Relaxed structures: Fm-3m ErAs(100) on Fm-3m TiN(100)

1 cell of ErAs(100) on 2 of TiN(100), with [01-1] along [001]; the film is strained by +4.3% and +4.3% in the plane and −1.1% along its normal. The learned potential PET-MAD placed the film on the substrate, for up to three pairs of terminations. DFT then relaxed up to 6 Å on each side of the interface, with the rest of the substrate held and the rest of the film rigid, and the same atoms of each slab alone.

The interface (5 As, 5 Er, 12 N and 12 Ti atoms), relaxed in r2SCAN+rVV10:
34
Lattice="2.9929 2.9929 0 -2.9929 2.9929 0 0 0 38.4" pbc="T T F"
N -2.991 2.993 6.729
N 0.001 2.993 6.729
Ti -1.496 4.487 6.911
Ti 1.497 4.487 6.911
Ti -0.002 2.991 8.912
Ti 2.991 2.991 8.912
N -1.497 4.488 8.892
N 1.496 4.488 8.892
Ti 1.494 1.496 10.992
N 0 2.992 11.022
Ti 1.494 4.489 10.992
N 0 5.984 11.022
N 1.495 1.496 13.11
Ti -0.001 2.992 13.144
Ti 2.991 2.992 13.144
N 1.495 4.489 13.081
Ti 1.494 1.495 15.244
Ti 1.494 4.488 15.193
N -0.003 2.992 15.274
N 2.991 2.992 15.274
N 1.494 4.488 17.21
Ti -0.001 2.993 17.294
Ti 2.989 2.99 17.294
N 1.493 1.493 17.526
Er -1.51 4.472 20.1
As 1.477 4.465 20.063
As -1.517 4.462 22.921
Er 1.476 4.462 22.95
Er -1.518 4.461 25.759
As 1.475 4.461 25.759
As -1.52 4.464 28.62
Er 1.476 4.464 28.657
Er 1.471 1.472 31.417
As 1.474 4.465 31.558

The strained slab of Fm-3m ErAs(100) alone (5 As and 5 Er atoms), relaxed in r2SCAN+rVV10:
10
Lattice="2.9929 2.9929 0 -2.9929 2.9929 0 0 0 25.6" pbc="T T F"
As 1.472 4.456 7.077
Er -1.522 4.456 7.238
Er 1.472 4.455 9.947
As -1.521 4.456 9.982
Er -1.521 4.455 12.799
As 1.472 4.455 12.799
As -1.523 4.458 15.661
Er 1.473 4.458 15.697
Er -1.525 4.46 18.457
As 1.471 4.459 18.599
